Relaxed structures: amorphous Ti69Nb19Bi12 oxide

A learned potential made each cell by melting and quenching, and DFT then relaxed it at 0 K.

A cell of the glass, with its volume free (Bi4Nb6O67Ti23), relaxed in r2SCAN+rVV10:
100
Lattice="10.7431 0 0 0 10.7431 0 0 0 10.7431" pbc="T T T"
Nb 8.329 9.497 0.097
O 6.428 4.701 0.248
O 9.936 5.388 0.241
Ti 0.071 7.043 0.19
O 9.575 0.287 0.425
O 8.972 3.034 0.638
O 7.015 8.021 0.658
O 7.236 0.523 0.812
Nb 5.36 0.979 0.849
O 1.379 10.064 0.839
O 4.677 6.3 0.883
O 3.44 8.701 1.071
O 1.178 2.22 1.342
Nb 10.695 3.793 1.295
O 3.354 0.985 1.351
O 3.355 3.798 1.498
Ti 5.027 4.456 1.501
Ti 8.885 1.309 1.714
O 5.963 2.725 1.997
O 0.094 7.515 1.951
Ti 1.644 0.572 2.057
O 7.947 5.906 2.084
O 8.648 9.077 2.084
Ti 3.869 7.505 2.213
O 0.31 4.94 2.694
Nb 7.55 7.493 2.702
O 10.534 0.219 2.808
O 5.38 0.33 2.821
O 9.877 2.656 2.806
O 5.603 7.926 2.831
O 2.597 6.388 3.076
O 5.123 4.981 3.232
Ti 10.203 9.039 3.201
O 7.839 1.061 3.362
Ti 0.92 6.668 3.558
Nb 6.193 2.189 3.798
O 3.532 8.834 3.814
O 2.009 0.428 3.919
Ti 5.286 9.579 3.874
O 9.193 7.564 3.985
O 0.999 8.472 4.069
O 7.241 3.706 4.273
O 7.075 9.285 4.4
Bi 2.961 4.113 4.512
Ti 0.162 0.779 4.722
O 4.556 2.532 4.656
Bi 9.587 3.699 4.701
O 7.057 6.712 4.658
O 9.567 9.943 4.75
Ti 6.09 5.226 4.864
Ti 8.025 0.201 5.191
O 0.828 2.579 5.181
O 0.764 5.761 5.22
Ti 2.685 9.91 5.232
O 4.494 10.4 5.318
O 9.285 1.621 5.491
O 6.519 1.209 5.56
O 4.36 5.37 5.652
Ti 8.293 8.075 5.748
O 0.848 10.641 6.094
O 10.008 7.872 6.524
O 2.841 3.751 6.611
O 6.435 4.599 6.583
O 2.316 8.616 6.626
O 3.021 0.88 6.658
Ti 4.853 1.18 6.671
O 9.047 5.358 6.671
O 4.975 8.238 6.741
O 7.837 9.74 6.663
Ti 10.691 6.033 6.889
O 7.392 7.364 7.199
Bi 1.514 2.286 7.313
Ti 4.534 4.491 7.487
O 5.006 2.732 7.581
Ti 6.35 9.066 7.817
O 5.503 10.662 7.789
O 0.657 4.593 7.886
Ti 7.469 5.471 7.875
Ti 3.673 7.9 7.885
Bi 0.533 9.082 7.885
O 3.186 6.154 8.033
O 0.581 6.948 8.497
O 5.635 5.518 8.674
O 8.127 3.993 8.836
Ti 1.818 5.345 9.138
O 2.609 9.018 9.112
O 3.195 3.951 9.172
O 5.241 8.017 9.205
O 7.505 9.57 9.242
O 7.805 6.333 9.626
O 2.408 1.107 9.702
Ti 6 6.706 10.259
O 9.849 8.491 10.256
O 1.174 3.889 10.448
O 4.835 10.405 10.437
O 4.795 2.427 10.519
Ti 8.163 4.622 10.483
Ti 2.967 10.07 10.532
Nb 2.808 2.682 10.667
O 1.736 6.453 10.669

A cell of the glass, with its volume free (Bi4Nb6O65Ti22), relaxed in r2SCAN+rVV10:
97
Lattice="10.5413 0 0 0 10.5413 0 0 0 10.5413" pbc="T T T"
O 0.389 0.786 0.012
O 5.617 9.916 0.101
Ti 9.4 10.16 0.067
O 1.776 8.246 0.521
O 6.045 7.029 0.633
O 0.708 6.018 0.683
O 2.717 3.508 0.887
O 8.45 6.073 0.986
Ti 4.722 0.738 1.216
O 7.73 2.892 1.17
O 9.595 8.903 1.322
O 10.251 3.559 1.387
O 4.889 4.678 1.409
O 3.614 6.918 1.695
O 9.087 0.769 1.788
Ti 9.822 5.475 1.9
Ti 1.811 7.003 2.046
O 3.745 9.963 2.218
O 6.256 0.432 2.265
Ti 5.332 6.309 2.381
O 4.603 2.172 2.528
Ti 3.469 3.829 2.482
Nb 8.972 2.663 2.586
Ti 8.854 9.762 2.813
O 2.039 5.206 2.932
O 0.023 6.835 3.047
O 7.625 8.416 3.027
O 9.336 4.452 3.405
O 6.923 5.873 3.393
O 5.056 7.849 3.603
O 2.111 8.12 3.643
O 7.215 3.035 3.67
O 4.625 5.053 3.724
O 2.498 2.876 3.833
Nb 6.103 1.416 3.869
O 10.226 1.869 3.94
Nb 3.666 9.18 3.859
O 10.219 9.548 3.991
O 7.852 0.366 4.094
O 2.215 0.164 4.518
Ti 7.173 7.524 4.488
O 4.583 0.385 4.636
Ti 6.223 4.546 4.597
Bi 1.017 4.379 4.677
Ti 0.068 7.753 4.734
O 5.066 2.921 5.009
Ti 0.389 0.603 5.078
Nb 3.128 1.783 5.292
O 8.893 7.376 5.257
O 6.583 8.993 5.497
O 1.065 6.485 5.726
O 6.158 6.236 5.753
O 6.646 1.263 5.926
O 3.774 8.831 5.973
Ti 7.887 10.477 5.975
O 1.396 1.832 6.06
O 2.687 4.03 6.131
O 0.905 8.939 6.086
O 7.136 3.957 6.241
O 9.561 0.405 6.332
Ti 5.901 2.769 6.893
O 3.576 6.399 6.91
Nb 2.256 7.932 6.906
O 4.056 1.832 7.002
Ti 5.371 9.244 6.99
Ti 5.545 6.038 7.444
O 4.895 4.329 7.516
O 7.214 9.806 7.621
Bi 9.185 5.173 7.738
Nb 2.664 4.844 7.794
O 0.811 4.349 8.105
O 5.301 7.868 8.124
O 4.884 10.461 8.273
O 6.532 1.936 8.418
O 1.572 6.678 8.411
O 2.527 8.979 8.408
O 1.944 1.054 8.496
O 7.154 6.171 8.486
Ti 3.733 1.391 8.856
O 3.111 3.314 8.968
O 8.989 3.623 9.196
O 9.488 6.663 9.261
Ti 6.705 10.467 9.283
O 0.018 9.138 9.391
O 3.919 5.712 9.455
Ti 1.63 10.236 9.659
O 6.272 4.183 9.836
Ti 0.595 7.349 9.808
Ti 7.492 2.863 9.902
O 7.854 8.871 9.915
O 8.107 0.904 9.96
Bi 0.845 2.992 10.087
Ti 7.657 7.058 10.127
Ti 4.502 4.113 10.24
O 4.847 2.048 10.349
Bi 4.202 7.986 10.293
O 3.216 0.217 10.428

A cell of the glass, with its volume free (Bi4Nb6O67Ti23), relaxed in r2SCAN+rVV10:
100
Lattice="10.6677 0 0 0 10.6677 0 0 0 10.6677" pbc="T T T"
O 5.066 6.707 0.06
Ti 9.532 5.994 0.222
O 6.244 1.973 0.356
Ti 5.366 10.626 0.378
Ti 6.565 5.792 0.535
O 0.356 1.603 0.577
Nb 4.862 3.251 0.699
Bi 3.481 7.769 1.106
O 7.256 10.288 1.129
O 8.629 3.005 1.221
O 1.687 4.075 1.228
O 0.12 6.225 1.571
O 8.086 6.358 1.576
Ti 7.775 1.471 1.697
O 5.946 4.474 1.661
Ti 7.674 8.361 1.873
O 1.74 10.498 1.873
O 4.818 0.039 2.145
O 3.978 2.771 2.356
O 6.011 7.736 2.412
O 9.265 0.699 2.506
Ti 0.454 1.158 2.486
O 3.357 5.714 2.543
O 9.477 8.424 2.622
Ti 2.224 4.081 2.881
Ti 10.566 6.951 3.146
O 6.683 1.736 3.194
O 1.143 2.562 3.282
Ti 4.733 1.278 3.406
O 1.413 7.96 3.557
O 3.726 8.506 3.632
O 7.42 9.295 3.585
Ti 2.061 9.744 3.786
O 1.307 5.395 3.971
O 0.414 10.534 3.97
Ti 3.196 6.621 4.092
Ti 9.177 9.907 4.061
O 3.143 0.689 4.16
Nb 5.699 8.458 4.295
O 9.508 6.025 4.38
O 4.949 6.603 4.593
O 5.396 10.378 4.766
O 3.461 4.165 4.897
Bi 7.471 5.438 4.884
O 8.504 0.571 5.011
O 8.083 3.353 5.015
Ti 7.218 1.846 5.149
O 5.19 2.017 5.328
O 9.719 8.773 5.461
O 6.897 7.882 5.708
O 2.34 9.714 5.739
O 2.417 6.719 5.904
Ti 3.922 0.104 5.957
Bi 0.395 5.449 6.036
O 0.596 3.324 6.161
O 4.512 8.694 6.236
Nb 4.212 3.486 6.377
O 6.072 4.222 6.653
O 0.118 0.372 6.795
O 2.953 1.884 6.786
O 8.4 5.608 6.903
Ti 2.786 8.151 6.869
O 7.185 1.282 7.013
Ti 10.153 9.383 7.074
Nb 0.835 2.013 7.422
O 0.951 8.308 7.647
O 3.724 4.727 7.714
Bi 6.173 8.512 7.67
O 4.125 10.594 7.797
Nb 7.168 4.956 8.139
O 5.814 6.426 8.158
O 8.671 9.361 8.154
O 5.067 2.333 8.407
O 3.365 7.428 8.425
O 1.165 5.491 8.493
O 10.159 2.371 8.561
Nb 6.815 1.685 8.727
Ti 3.383 1.319 8.816
O 7.857 3.308 8.815
O 2.002 2.857 8.919
O 1.725 0.388 9.01
Ti 4.222 5.738 9.198
Ti 1.317 7.233 9.228
O 6.503 10.533 9.332
O 5.807 4.553 9.802
O 7.941 5.736 9.817
O 10.26 7.188 9.798
Ti 1.654 4.378 9.985
Ti 8.361 9.836 9.984
O 8.451 1.163 10.11
O 3.596 4.099 10.282
O 10.344 4.385 10.315
Ti 9.69 2.568 10.412
O 2.521 6.182 10.355
O 1.817 8.66 10.468
O 4.562 9.21 10.518
O 10.126 9.869 10.488
O 3.932 1.277 10.554
O 7.744 8.258 10.635
Ti 1.156 10.372 10.641

A cell of the glass, with its volume free (Bi4Nb6O65Ti22), relaxed in r2SCAN+rVV10:
97
Lattice="10.7068 0 0 0 10.7068 0 0 0 10.7068" pbc="T T T"
O 5.483 2.893 0.023
O 1.997 6.224 0.007
Nb 1.368 10.223 0.026
O 2.967 3.162 0.26
O 7.669 7.239 0.3
Ti 2.964 7.677 0.552
O 8.066 4.161 0.754
O 8.347 1.019 0.874
O 1.927 0.968 0.994
Nb 7.19 2.569 1.041
O 0.77 4.075 1.034
O 5.606 0.562 1.202
O 5.122 5.426 1.213
O 10.112 6.922 1.334
Ti 4.458 3.8 1.427
O 1.432 8.791 1.429
Nb 6.259 6.937 1.46
O 5.736 8.751 1.696
O 9.626 9.679 1.92
Ti 1.718 2.651 1.974
O 3.602 7.377 2.18
O 10.67 1.667 2.425
O 5.92 3.246 2.421
Ti 0.236 5.31 2.543
Ti 10.499 8.248 2.596
Nb 9.201 0.72 2.669
O 3.207 3.511 2.677
Ti 5.514 10.353 2.73
O 7.953 2.195 2.997
O 7.022 6.5 3.033
O 1.132 6.763 3.153
O 7.203 10.133 3.449
O 0.918 3.805 3.527
O 9.491 5.421 3.52
Ti 2.527 8.131 3.53
O 3.875 9.716 3.645
O 2.182 1.526 3.768
O 5.156 1.204 3.852
O 0.993 9.271 3.943
O 9.261 7.994 4.064
Ti 6.525 3.059 4.262
O 9.451 0.051 4.559
Ti 8.183 6.158 4.619
Nb 3.566 0.722 4.728
Ti 8.075 9.247 4.766
O 5.027 3.899 4.893
O 7.57 4.45 4.875
O 2.979 7.358 4.986
Ti 1.584 3.123 5.15
O 7.09 7.681 5.311
Ti 0.531 10.391 5.415
O 7.02 1.859 5.539
O 0.561 1.623 5.848
O 2.505 4.518 5.863
O 3.222 2.173 6.003
O 0.077 4.216 6.024
O 2.336 10.394 6.002
Bi 9.207 2.486 6.119
Bi 4.479 8.053 6.337
Ti 4.174 4.128 6.408
O 4.626 0.049 6.497
O 8.801 6.4 6.558
O 7.677 9.689 6.555
O 0.063 9.358 6.754
O 4.67 5.881 7.003
Ti 7.744 7.919 7.313
Bi 6.44 0.893 7.391
O 0.688 6.827 7.403
Nb 10.365 5.312 7.463
Ti 3.005 0.704 7.699
O 5.124 3.058 7.734
O 9.068 1.168 7.799
O 8.812 3.969 7.804
O 3.034 8.133 7.905
Ti 1.239 8.515 8.009
O 6.117 7.709 8.085
O 2.587 2.291 8.461
O 0.796 4.376 8.732
O 8.81 8.178 8.737
O 1.837 10.408 8.706
Ti 5.023 6.098 8.881
O 4.477 0.79 9.017
O 3.716 4.753 9.229
O 6.547 5.189 9.194
Ti 4.185 2.738 9.284
O 7.398 10.427 9.36
Ti 8.787 0.795 9.547
Ti 8.085 4.324 9.479
O 9.463 5.725 9.487
O 7.769 2.474 9.693
O 0.542 8.328 9.715
Ti 1.886 4.55 10.138
O 10.406 0.177 10.215
Ti 9.466 7.355 10.239
Bi 5.419 9.755 10.244
O 4.658 7.264 10.309
O 3.234 9.427 10.62

A cell of the glass, with its volume free (Bi3Nb7O66Ti22), relaxed in r2SCAN+rVV10:
98
Lattice="10.6283 0 0 0 10.6283 0 0 0 10.6283" pbc="T T T"
Ti 4.668 1.419 0.029
O 0.401 3.031 0.067
O 8.186 9.156 0.056
O 9.673 6.415 0.202
O 1.872 6.741 0.463
O 8.515 3.691 0.621
O 4.596 5.961 0.589
Bi 3.487 8.389 0.591
Ti 9.753 10.159 0.668
O 7.345 6.323 0.822
O 8.413 1.131 0.894
O 2.62 3.816 0.896
O 0.189 8.728 0.878
O 5.812 8.516 0.966
Nb 6.816 10.131 1.053
O 5.036 2.792 1.246
Ti 4.236 4.555 1.572
Nb 8.787 5.188 1.619
O 5.025 0.356 1.729
Ti 0.395 7.148 1.686
O 0.116 5.086 1.997
Ti 5.9 6.88 2.02
O 2.361 9.784 1.951
O 10.272 0.355 2.31
Ti 1.424 3.817 2.388
O 1.656 2.001 2.474
O 5.691 5.042 2.648
O 4.158 7.527 2.589
O 7.641 10.226 2.634
O 9.374 7.155 2.728
Ti 8.741 1.461 2.783
O 2.899 5.113 2.914
Ti 5.26 1.701 3.031
Nb 1.568 0.251 3.131
O 6.981 2.287 3.242
O 9.81 2.934 3.215
O 1.467 7.444 3.171
O 8.088 4.997 3.402
O 6.766 7.158 3.606
O 4.07 2.972 3.67
Ti 3.024 7.12 3.997
O 3.167 0.537 4.226
Ti 8.55 6.984 4.338
O 1.406 3.816 4.353
Ti 6.379 4.962 4.421
O 0.508 10.129 4.546
O 5.707 0.637 4.6
O 8.625 0.876 4.563
Ti 10.098 3.674 4.929
Nb 3.26 4.176 4.89
O 4.588 5.65 4.855
O 3.489 8.569 5.012
O 9.944 5.724 5.108
O 8.775 8.567 5.179
O 5.958 3.488 5.437
O 2.299 5.964 5.538
Ti 9.632 10.17 5.546
Nb 4.14 10.289 5.639
Nb 7.107 1.682 5.661
O 0.003 1.972 5.709
O 8.439 3.369 5.743
O 7.281 5.86 5.845
O 0.53 7.96 6.23
Ti 0.677 6.146 6.35
O 3.472 3.335 6.52
O 5.417 9.11 6.624
O 7.879 0.333 6.707
O 0.34 4.214 6.819
O 5.311 1.112 6.909
O 2.911 10.57 6.973
Ti 7.485 4.464 7.197
O 10.396 10.269 7.231
Bi 5.099 6.943 7.284
Ti 0.222 2.494 7.384
O 6.947 2.67 7.554
Ti 5.021 2.982 7.575
O 5.725 4.76 7.809
Ti 0.299 8.665 7.904
O 0.793 6.601 8.232
Bi 6.452 10.121 8.232
O 1.655 1.841 8.359
O 9.363 2.596 8.482
O 8.294 5.463 8.528
O 9.292 8.136 8.577
Ti 2.591 0.123 8.808
O 3.568 7.117 8.799
O 6.545 7.6 8.806
O 2.337 4.431 8.971
O 1.656 9.243 9.082
O 4.369 2.623 9.204
Ti 2.152 6.166 9.348
O 4.279 10.283 9.367
Nb 8.224 7.021 9.603
O 10.316 0.565 9.997
Ti 2.07 2.903 9.952
O 6.362 0.816 10.219
Ti 9.455 2.271 10.24
O 2.749 1.197 10.53

A cell of the glass, with its volume free (Bi4Nb6O67Ti23), relaxed in r2SCAN+rVV10:
100
Lattice="10.6027 0 0 0 10.6027 0 0 0 10.6027" pbc="T T T"
Ti 2.448 1.746 0.075
Ti 0.943 9.829 0.084
Ti 5.7 10.363 0.099
O 7.938 4.141 0.224
O 2.6 3.764 0.257
Ti 8.157 6.102 0.267
O 3.655 6.698 0.416
O 10.525 3.658 0.518
O 0.997 1.043 0.755
O 9.87 9.881 0.778
Ti 8.471 0.43 0.888
O 0.944 6.134 0.941
O 6.534 1.283 1.067
O 6.438 6.436 1.066
O 3.801 1.406 1.172
O 1.771 8.94 1.547
Ti 2.448 7.172 1.571
Nb 1.421 4.308 1.655
Ti 9.002 3.792 1.75
O 5.016 9.624 1.793
O 8.986 5.852 1.926
O 8.743 1.978 1.976
O 5.254 3.479 2.386
O 7.854 10.136 2.467
Ti 3.933 2.39 2.729
O 2.561 5.44 2.67
Ti 6.795 2.102 2.806
O 2.029 2.792 2.789
O 7.551 3.833 2.957
O 3.676 7.502 3.022
O 10.509 4.299 3.135
Bi 6.154 5.572 3.156
O 5.051 1.138 3.424
Nb 4.68 9.044 3.459
O 6.358 7.944 3.604
O 9.431 8.073 3.61
Ti 9.82 6.191 3.847
O 1.149 7.224 3.823
Ti 7.865 8.972 3.765
Bi 0.78 9.448 3.791
O 3.104 10.163 4.132
O 10.255 0.984 4.25
O 8.087 5.854 4.383
O 7.32 1.61 4.462
Ti 2.755 6.489 4.593
Bi 0.84 2.942 4.768
O 3.872 2.662 4.88
O 4.323 5.39 4.854
O 5.61 9.969 4.96
O 1.742 4.997 5.148
Ti 4.108 0.757 5.187
Ti 8.897 1.271 5.357
O 9.236 3.165 5.435
O 3.968 7.865 5.356
O 8.15 9.893 5.37
O 10.112 5.626 5.639
O 6.456 4.193 5.68
Ti 4.535 3.992 5.983
O 0.598 9.238 5.974
Nb 8.196 4.694 6.135
O 2.622 1.048 6.419
O 2.132 7.007 6.677
Nb 6.663 9.977 6.691
O 4.964 0.569 6.864
Ti 1.122 5.424 6.918
O 9.817 1.098 7.015
O 8.022 6.343 7.01
O 2.929 4.431 7.065
Ti 3.958 7.794 7.174
O 5.651 8.549 7.333
O 7.355 0.895 7.531
Ti 1.026 8.705 7.555
O 0.185 3.871 7.711
O 2.94 9.285 7.669
O 4.976 3.48 7.774
O 8.21 9.13 7.816
O 10.499 7.141 7.863
O 8.098 3.741 7.959
Nb 3.413 0.669 8.099
Ti 9.089 0.32 8.406
O 4.288 6.363 8.402
Ti 8.551 7.423 8.379
O 0.102 9.924 8.732
O 2.847 2.406 8.839
Nb 3.472 4.455 8.957
O 1.746 5.483 8.95
Ti 9.652 3.597 9.08
O 5.019 0.774 9.333
Bi 6.454 2.905 9.323
O 7.087 6.674 9.319
O 9.53 5.385 9.457
O 2.519 0.068 9.722
O 9.108 1.687 9.688
O 1.452 8.13 9.738
Ti 0.455 6.647 9.757
O 5.049 4.534 10.018
O 5.25 8.634 10.042
Ti 5.321 6.871 10.106
O 9.299 7.543 10.204
O 7.468 10.182 10.161
